Relaxed structures: amorphous In19Se81

A learned potential made each cell by melting and quenching, and DFT then relaxed it at 0 K.

A cell of the glass, with its volume free (In20Se84), relaxed in r2SCAN+rVV10:
104
Lattice="14.5063 0 0 0 14.5063 0 0 0 14.5063" pbc="T T T"
In 5.369 5.591 0.187
Se 2.905 12.732 0.373
Se 12.762 2.558 0.602
Se 1.965 9.525 0.645
Se 11.562 0.562 0.736
Se 5.908 11.84 0.746
Se 14.17 10.272 0.841
Se 3.644 0.433 0.926
Se 8.234 5.26 1.207
Se 5.07 9.682 1.225
Se 11.818 6.073 1.338
Se 11.053 10.415 1.258
In 2.068 7.059 1.547
Se 9.805 12.398 1.462
Se 4.859 3.168 1.595
Se 13.06 13.518 2.135
Se 7.057 2.641 2.297
Se 4.578 6.819 2.492
Se 1.187 4.761 2.646
Se 7.833 8.943 2.839
In 7.509 11.614 2.841
Se 0.131 0.499 3.043
Se 3.64 10.332 3.005
Se 10.201 1.483 3.241
In 12.732 2.412 3.216
Se 12.28 7.398 3.24
In 3.729 4.538 3.645
In 10.307 9.26 3.656
In 10.88 13.269 3.911
Se 2.742 1.78 4.072
Se 0.869 8.417 4.079
Se 4.58 0.161 4.323
Se 12.264 10.883 4.443
In 14.38 5.996 4.585
Se 5.218 11.208 4.612
In 7.295 3.741 4.701
Se 8.785 5.916 4.942
Se 1.33 12.09 5.007
Se 8.492 12.828 5.012
In 6.694 9.096 5.245
Se 13.079 3.809 5.399
Se 2.728 7.841 5.449
Se 9.307 2.064 5.515
Se 5.041 4.189 5.805
In 10.59 4.342 6.016
In 0.313 14.308 5.974
Se 12.228 14.503 5.996
Se 1.885 1.9 6.218
Se 5.509 0.772 6.311
Se 9.162 9.156 6.327
Se 1.821 5.906 6.436
Se 12.184 11.118 6.832
Se 2.504 11.273 6.825
Se 5.662 7.491 6.97
Se 12.03 8.828 7.436
In 8.912 11.557 7.462
In 8.305 6.658 7.63
Se 14.354 8.627 8.038
Se 6.233 11.087 7.95
Se 4.123 14.278 7.956
Se 9.15 14.131 8.178
Se 10.756 5.565 8.268
Se 8.071 2.585 8.582
In 11.761 14.276 8.599
Se 6.859 4.606 8.724
Se 0.487 13.837 8.708
Se 1.192 11.616 8.756
Se 2.785 9.051 8.971
Se 5.731 13.104 9.165
Se 3.562 3.51 9.296
Se 3.268 5.837 9.294
In 5.679 8.835 9.42
Se 12.476 2.069 9.504
Se 14.224 6.847 9.603
In 10.246 3.355 9.895
Se 8.222 8.071 9.925
Se 10.161 10.837 10.002
Se 12.181 12.077 9.994
Se 1.72 2.657 10.459
In 8.6 14.201 10.732
Se 6.359 1.053 10.917
Se 4.694 6.821 10.946
Se 12.345 7.166 10.946
In 7.283 5.835 11.142
Se 1.968 9.14 11.158
Se 8.669 11.735 11.605
Se 5.471 10.318 11.823
Se 10.477 1.135 11.898
Se 9.773 4.974 11.914
Se 3.275 10.918 12.012
Se 5.338 13.985 12.36
Se 2.659 2.152 12.566
Se 6.049 3.949 12.668
Se 13.009 8.261 12.929
Se 6.721 7.684 13.427
Se 14.261 11.539 13.37
Se 2.771 5.819 13.639
In 8.415 3.571 13.687
Se 9.025 1.057 13.847
Se 0.878 13.534 13.832
Se 1.797 3.683 14.104
Se 13.625 6.509 14.4
Se 8.801 7.237 14.45
Se 5.833 0.353 14.492

A cell of the glass, with its volume free (In18Se79), relaxed in r2SCAN+rVV10:
97
Lattice="14.1675 0 0 0 14.1675 0 0 0 14.1675" pbc="T T T"
Se 7.309 3.632 0.04
Se 2.524 13.528 0.118
Se 7.793 8.602 0.37
Se 9.287 2.322 0.519
In 0.715 4.67 0.649
Se 10.901 6.253 0.807
In 4.696 12.306 0.832
Se 11.063 13.617 1.037
In 12.948 7.913 1.066
Se 7.406 5.602 1.283
Se 13.09 12.495 1.525
Se 3.701 6.092 1.558
Se 0.783 9.713 1.591
Se 6.276 14.14 1.925
Se 4.464 2.392 2.191
Se 4.886 10.127 2.354
Se 2.736 4.043 2.521
Se 9.522 12.574 2.501
In 9.452 7.531 2.617
Se 1.707 0.735 2.69
Se 14.15 6.103 2.846
Se 9.349 2.289 2.882
Se 11.693 2.129 3.189
Se 11.511 9.253 3.218
In 2.166 7.53 3.296
Se 13.937 13.637 3.367
In 5.761 5.911 3.495
Se 3.165 9.997 3.917
Se 6.264 12.876 3.963
Se 7.286 7.981 4.126
Se 10.314 5.528 4.284
Se 10.118 12.912 4.744
Se 2.512 1.205 4.918
Se 6.885 4.018 4.972
Se 3.614 6.197 5.197
In 11.62 7.594 5.234
Se 12.124 3.037 5.321
Se 9.057 0.694 5.492
Se 6.707 0.144 5.689
Se 3.158 13.287 5.817
In 8.377 6.2 6.032
Se 14.01 11.663 6.028
Se 5.143 10.27 6.138
Se 13.676 6.34 6.276
Se 0.929 8.17 6.342
Se 13.436 1.324 6.386
In 4.549 7.879 6.966
Se 9.836 8.334 6.992
In 5.607 4.125 7.25
Se 13.532 9.771 7.255
Se 1.465 12.826 7.35
Se 1.677 4.393 7.449
Se 3.373 2.755 7.46
Se 7.094 10.518 7.529
Se 9.794 4.575 7.947
Se 6.485 6.497 8.046
Se 11.245 12.881 8.212
Se 12.526 0.694 8.431
Se 6.81 2.038 8.489
Se 9.134 13.838 8.645
Se 2.652 8.103 8.8
In 10.305 6.832 9.21
Se 5.087 12.678 9.383
Se 1.308 4.85 9.666
Se 6.353 10.727 9.734
Se 12.798 7.32 9.837
In 8.529 3.471 9.944
Se 10.022 10.559 10.004
Se 2.738 0.612 10.061
Se 0.173 11.075 10.11
Se 13.516 3.552 10.163
In 5.07 1.841 10.457
Se 8.791 8.642 10.595
Se 3.961 8.828 10.623
Se 4.7 4.457 10.705
In 12.319 9.652 10.903
Se 3.328 12.738 11.045
Se 8.924 13.986 10.963
Se 6.842 4.959 11.445
Se 9.957 1.879 11.46
Se 10.048 5.457 11.709
In 12.653 5.409 11.957
Se 12.966 13.991 11.979
Se 0.455 12.317 12.087
Se 3.768 7.1 12.199
In 0.054 2.061 12.308
Se 6.07 1.053 12.688
Se 2.263 3.334 12.886
Se 6.123 11.568 12.925
In 9.848 7.831 13.041
Se 0.38 6.759 13.193
Se 11.721 9.698 13.445
Se 2.048 9.995 13.831
In 3.889 1.591 13.937
Se 12.715 3.377 14.023
Se 4.006 8.62 13.999
Se 8.064 10.939 14.016

A cell of the glass, with its volume free (In20Se83), relaxed in r2SCAN+rVV10:
103
Lattice="14.5285 0 0 0 14.5285 0 0 0 14.5285" pbc="T T T"
Se 1.033 3.678 0.017
Se 4.22 11.384 0.101
Se 2.739 5.299 0.366
Se 14.13 8.828 0.98
In 4.602 3.571 1.134
Se 9.477 11.766 1.13
Se 12.998 0.55 1.176
Se 10.275 8.623 1.491
Se 10.233 6.273 1.636
In 6.247 0.189 1.755
Se 3.783 1.163 1.772
Se 10.825 1.458 1.814
Se 14.27 3.9 1.928
Se 7.932 5.826 1.87
Se 7.859 2.178 2.107
Se 13.185 12.151 2.296
Se 4.023 11.859 2.449
Se 10.91 12.179 2.935
Se 11.297 3.37 3.028
Se 14.277 10.154 2.959
Se 6.175 12.48 3.088
Se 0.692 2.162 3.305
Se 4.806 4.687 3.517
Se 1.849 7.469 3.519
In 6.995 3.431 4.175
In 3.478 2.288 4.276
Se 8.43 9.241 4.448
Se 9.634 0.405 4.521
Se 14.459 6.326 4.476
Se 6.635 7.899 4.48
Se 12.005 9.167 4.599
Se 1.742 12.759 4.728
Se 2.615 8.643 5.34
Se 12.264 0.016 5.386
Se 5.826 1.281 5.375
In 10.592 2.873 5.618
Se 8.666 4.777 5.643
Se 2.173 0.35 5.717
In 0.164 2.383 5.928
Se 13.539 7.908 5.875
Se 10.078 8.349 5.884
Se 6.179 10.681 5.935
Se 12.798 4.202 6.223
Se 8.678 13.745 6.159
Se 2.46 3.711 6.386
Se 0.601 11.751 6.442
Se 3.726 6.999 6.696
Se 10.771 11.658 7.149
Se 5.274 12.457 7.146
In 5.816 8.474 7.356
Se 11.533 13.896 7.439
Se 5.833 2.319 7.485
Se 2.397 10.856 7.85
Se 10.144 2.241 8.175
Se 14.444 1.404 8.431
In 8.74 4.659 8.362
Se 7.904 7.344 8.443
Se 0.985 9.135 8.618
Se 4.14 1.122 8.666
Se 12.418 10.781 8.668
In 12.543 3.269 8.783
In 1.882 3.132 8.932
Se 0.448 5.458 8.857
Se 11.662 8.105 9.058
Se 8.037 13.937 9.115
Se 11.106 5.649 9.31
In 2.639 6.962 9.282
In 6.37 11.757 9.452
Se 4.792 5.386 9.645
Se 4.852 9.465 9.7
Se 7.325 3.838 10.438
Se 8.339 10.117 10.431
In 10.657 11.411 10.527
Se 9.872 13.898 10.526
In 6.387 7.375 10.624
Se 5.071 0.997 10.83
Se 0.533 9.91 10.809
In 12.875 8.551 11.332
Se 2.578 12.637 11.311
Se 12.865 3.171 11.426
Se 4.904 13.228 11.417
Se 8.954 2.462 11.474
Se 2.258 3.103 11.54
In 0.331 5.039 11.521
Se 2.128 7.062 11.879
In 11.147 5.156 12.001
Se 9.094 6.969 12.165
In 3.993 5.171 12.287
Se 0.191 0.766 12.543
Se 7.682 10.752 12.637
Se 11.712 10.48 12.732
Se 13.123 6.59 13.012
Se 5.639 7.242 13.129
Se 1.852 13.699 13.264
Se 5.82 3.42 13.387
Se 9.626 3.56 13.475
Se 12.809 14.288 13.477
In 9.549 9.135 13.581
In 7.547 5.457 13.818
Se 7.166 14.056 13.867
Se 0.821 10.122 14.033
Se 3.11 9.401 14.144
Se 9.41 13.808 14.355

A cell of the glass, with its volume free (In18Se79), relaxed in r2SCAN+rVV10:
97
Lattice="14.1709 0 0 0 14.1709 0 0 0 14.1709" pbc="T T T"
Se 12.674 8.865 0.006
Se 13.917 3.018 0.118
In 5.03 4.823 0.339
Se 1.912 2.228 0.443
Se 8.688 8.321 0.353
Se 5.778 10.929 0.447
In 8.515 11.022 0.429
Se 13.997 5.342 0.595
Se 8.34 13.828 0.85
In 2.468 12.692 1
Se 5.097 12.985 1.215
In 7.474 2.475 1.295
Se 11.77 5.383 1.33
Se 7.249 5.162 1.781
Se 2.471 9.004 1.933
Se 14.028 11.703 2.004
In 10.969 8.756 2.05
In 10.73 13.612 2.15
Se 3.452 4.525 2.463
Se 6.21 9.579 2.592
Se 9.94 11.139 2.675
Se 2.261 0.57 2.78
Se 10.229 1.872 3.227
In 3.31 6.973 3.312
Se 6.502 1.777 3.618
Se 13.335 9.221 3.593
Se 2.971 10.667 3.552
Se 13.077 13.077 3.565
Se 12.417 2.692 3.717
Se 11.965 4.956 3.668
Se 9.433 7.41 3.689
In 5.884 4.548 3.987
Se 7.103 11.063 4.047
Se 3.677 14.096 4.556
Se 5.525 7.288 4.654
Se 12.36 10.527 5.154
In 8.546 2.159 5.367
Se 1.637 6.977 5.374
Se 2.279 2.966 5.511
Se 8.024 4.707 5.723
In 1.8 9.597 5.655
Se 5.493 11.625 5.812
Se 9.719 8.116 5.874
Se 2.074 13.231 6.1
Se 4.28 4.02 6.248
Se 10.482 13.051 6.328
Se 12.085 0.55 6.449
Se 0.643 4.085 6.723
In 3.957 6.797 6.799
Se 13.915 10.694 6.9
Se 10.684 6.251 6.994
Se 10.795 2.42 7.056
Se 7.314 11.707 7.3
Se 7.148 1.165 7.391
Se 12.884 6.883 7.458
Se 3.627 9.556 7.596
In 6.72 3.861 7.87
Se 2.547 0.078 8.174
Se 7.41 9.559 8.282
Se 0.039 2.527 8.387
Se 5.904 6.376 8.548
Se 10.082 12.819 8.698
Se 4.583 13.362 9.032
Se 1.955 8.818 9.138
In 9.185 1.48 9.162
Se 2.117 6.472 9.162
Se 12.761 7.998 9.535
Se 12.108 12.429 9.75
Se 8.387 3.982 9.939
Se 4.797 3.084 10.076
Se 13.087 0.36 10.331
Se 1.036 3.299 10.39
In 4.26 5.688 10.582
Se 7.076 10.005 10.564
Se 11.34 1.771 10.921
Se 10.35 9.827 10.942
Se 4.755 9.966 10.863
Se 2.869 1.963 10.983
Se 4.082 12.228 11.023
Se 7.806 0.164 11.13
Se 13.256 6.398 11.173
In 7.038 2.604 11.816
Se 11.166 5.622 11.946
Se 0.529 11.948 12.111
Se 6.072 6.473 12.419
Se 10.147 11.593 12.508
Se 2.686 5.027 12.829
In 10.563 7.986 12.776
In 9.76 0.62 12.923
Se 2.502 7.345 13.221
Se 1.31 0.214 13.348
Se 9.146 3.139 13.536
Se 1.985 10.687 13.472
In 12.621 11.557 13.743
Se 5.322 2.263 13.826
Se 4.72 7.749 13.981
Se 12.069 0.018 14.169

A cell of the glass, with its volume free (In20Se83), relaxed in r2SCAN+rVV10:
103
Lattice="14.4333 0 0 0 14.4333 0 0 0 14.4333" pbc="T T T"
Se 0.556 2.205 0.085
Se 8.356 6.728 0.056
Se 10.594 13.976 0.102
Se 11.569 2.952 0.181
Se 11.954 8.501 0.411
Se 12.761 13.473 0.856
In 9.129 11.839 0.951
Se 6.77 10.26 1.2
Se 9.516 3.34 1.263
Se 4.531 0.649 1.366
Se 1.729 10.859 1.552
Se 13.642 8.089 1.974
In 9.862 8.239 2.05
Se 4.607 2.79 2.314
Se 1.654 5.052 2.406
Se 14.215 10.249 2.731
Se 7.348 8.672 2.841
Se 3.384 9.737 2.794
Se 11.778 5.105 2.922
Se 10.667 10.835 2.915
Se 7.479 13.26 2.902
Se 1.574 13.635 3.014
Se 3.897 13.681 3.146
Se 6.752 3.37 3.242
Se 12.543 13.921 3.155
Se 13.406 1.64 3.532
Se 8.978 0.476 3.709
In 14.1 5.544 4.025
Se 10.581 6.715 4.1
In 2.691 3.546 4.374
Se 4.742 5.535 4.357
Se 1.104 1.1 4.477
Se 6.903 11.886 4.739
Se 7.452 1.804 4.846
Se 3.26 10.746 4.886
In 9.319 10.951 5.127
Se 3.066 7.003 5.178
Se 13.843 7.58 5.685
In 1.025 9.698 5.792
Se 0.603 3.97 5.996
Se 4.183 2.229 6.154
Se 11.532 3.541 6.227
Se 8.25 5.432 6.189
Se 13.499 11.401 6.182
In 5.832 4.373 6.569
Se 10.266 8.973 6.564
Se 10.325 12.751 6.859
Se 6.315 9.66 7.112
In 1.189 6.287 7.246
In 4.246 8.243 7.172
In 8.083 7.815 7.319
Se 13.284 0.323 7.434
Se 5.871 13.509 7.357
Se 11.596 5.498 7.589
Se 10.386 2.146 7.696
Se 0.075 12.829 7.762
Se 1.938 8.796 8.231
Se 7.101 2.642 8.274
In 8.234 13.15 8.405
In 3.256 2.558 8.561
Se 4.981 5.992 8.562
In 10.884 10.807 8.734
In 9.114 4.425 8.791
Se 13.104 9.311 8.901
Se 3.607 11.74 8.923
Se 13.388 5.14 9.047
Se 2.827 5.163 9.194
Se 1.525 0.893 9.433
Se 4.691 13.854 9.397
In 11.732 0.329 9.629
Se 8.192 6.783 9.79
Se 8.4 10.947 9.841
Se 5.468 2.31 9.972
Se 9.081 0.411 10.234
Se 1.894 11.564 10.536
Se 10.323 7.649 10.614
Se 12.043 12.353 10.706
Se 13.159 8.271 10.991
Se 9.968 3.763 11.242
In 12.653 3.961 11.362
Se 5.779 8.751 11.542
Se 12.941 1.387 11.734
Se 0.94 4.6 11.727
In 9.588 12.544 11.725
In 1.202 1.948 11.838
Se 5.058 6.589 12.126
Se 2.62 13.024 12.28
Se 3.854 1.463 12.38
Se 2.103 8.986 12.354
Se 6.088 11.832 12.442
Se 14.324 9.675 12.548
In 9.978 6.006 12.636
Se 6.967 3.309 12.806
Se 4.667 3.497 13.278
Se 9.884 10.327 13.286
In 7.606 9.02 13.38
Se 7.52 13.442 13.411
Se 4.109 11.888 13.708
Se 12.253 5.115 13.849
Se 1.319 4.388 14.233
Se 4.387 6.936 14.342
Se 2.093 7.501 14.264
Se 8.075 1.985 14.399

A cell of the glass, with its volume free (In18Se79), relaxed in r2SCAN+rVV10:
97
Lattice="14.0064 0 0 0 14.0064 0 0 0 14.0064" pbc="T T T"
In 1.647 4.682 0.044
Se 5.225 11.941 0.233
Se 8.734 9.743 0.627
Se 11.16 6.76 0.662
Se 8.946 12.057 0.691
Se 8.158 1.375 0.825
Se 1.937 9.614 1.019
In 13.613 8.035 1.145
Se 12.479 12.066 1.072
Se 3.505 1.057 1.248
Se 5.619 3.77 1.544
Se 6.942 7.171 1.536
Se 0.694 12.879 1.469
Se 3.848 8.311 1.57
Se 2.018 2.787 1.939
Se 7.468 4.984 2.297
In 12.092 4.955 2.255
Se 11.238 2.494 2.43
Se 0.603 5.809 2.373
In 10.398 8.66 2.374
Se 7.445 12.591 2.437
Se 4.269 0.173 3.277
Se 12.738 9.331 3.399
Se 0.592 13.481 3.707
Se 9.075 13.483 3.935
Se 4.884 10.148 4.081
Se 10.536 11.648 4.093
Se 9.396 7.099 4.209
Se 5.944 1.498 4.275
Se 3.881 5.547 4.263
Se 6.898 8.906 4.292
Se 12.514 2.213 4.431
Se 11.228 5.689 4.739
Se 1.672 11.687 4.82
In 13.109 7.519 5.304
In 4.263 3.183 5.356
In 5.951 6.728 5.39
Se 1.592 8.389 5.606
Se 5.653 11.807 5.689
Se 11.186 0.865 5.786
Se 0.497 4.809 5.922
Se 2.249 1.51 6
Se 9.409 2.552 5.966
Se 10.028 10.456 6.061
Se 7.668 5.018 6.382
In 3.296 13.006 6.484
In 2.66 6.22 6.827
Se 13.231 11.843 6.924
Se 7.694 1.465 7.067
Se 13.87 3.084 7.367
Se 8.749 6.692 7.589
Se 4.998 7.545 7.716
Se 12.183 8.203 7.686
In 5.334 10.081 7.742
Se 4.378 4.216 7.813
Se 10.922 11.781 7.757
In 0.734 9.287 8.054
Se 0.03 13.695 8.125
Se 2.877 11.023 8.346
In 3.085 2.073 8.478
Se 4.71 0.039 8.648
Se 11.974 4.055 8.589
Se 7.372 11.143 9.039
Se 8.021 2.694 9.133
In 13.22 6.345 9.202
Se 1.71 7.001 9.228
Se 10.669 0.515 9.582
Se 7.572 6.59 9.654
Se 1.217 2.663 10.202
Se 13.727 10.187 10.427
In 4.14 12.145 10.602
In 0.201 12.77 10.556
Se 7.305 1.272 10.762
Se 9.979 9.035 10.802
In 12.074 2.627 10.888
Se 4.146 5.464 10.965
Se 9.379 6.72 11.11
Se 8.031 10.256 11.147
Se 4.622 3.194 11.321
Se 4.032 9.415 11.25
Se 9.303 13.898 11.26
Se 12.64 6.518 11.751
Se 12.702 0.339 12.217
Se 2.565 2.345 12.188
Se 9.837 3.589 12.167
Se 6.126 12.747 12.237
In 1.62 9.998 12.322
Se 2.149 12.697 12.268
Se 0.704 7.14 12.692
Se 3.846 6.311 13.138
Se 13.257 3.68 13.224
Se 6.43 6.901 13.268
Se 10.09 1.734 13.506
In 5.22 9.434 13.585
Se 6.519 2.651 13.681
Se 12.782 10.233 13.674
Se 0.069 1.492 13.89
